Relaxed structures: HfW2O8

In HfW2O8, every O atom was replaced by S or Se. Each began in the structure of HfW2O8, and the atoms and the lattice relaxed within its symmetry.

HfW2S8 (P-3m1), unstable to distortion according to a learned potential, relaxed in HSE06+D3 (VASP) (doubtful: it relaxed to a cell whose proportions differ from the given one's by over 8%):
{"group": "P-3m1", "cell": {"a": 7.134, "c": 6.853}, "sites": [["Hf", "1a", 0, 0, 0], ["S", "2d", "1/3", "2/3", 0.3885], ["S", "6i", 0.1616, 0.3232, 0.7811], ["W", "2d", "1/3", "2/3", 0.6949]]}

HfW2Se8 (P-3m1), unstable to distortion according to a learned potential, relaxed in r2SCAN+D3(BJ) (VASP):
{"group": "P-3m1", "cell": {"a": 7.53, "c": 6.42}, "sites": [["Hf", "1a", 0, 0, 0], ["Se", "2d", "1/3", "2/3", 0.3154], ["Se", "6i", 0.1602, 0.3204, 0.755], ["W", "2d", "1/3", "2/3", 0.6654]]}

HfW2Se8 (P-3m1), unstable to distortion according to a learned potential, relaxed in HSE06+D3 (VASP):
{"group": "P-3m1", "cell": {"a": 7.5, "c": 6.712}, "sites": [["Hf", "1a", 0, 0, 0], ["Se", "2d", "1/3", "2/3", 0.346], ["Se", "6i", 0.16, 0.32, 0.7638], ["W", "2d", "1/3", "2/3", 0.678]]}
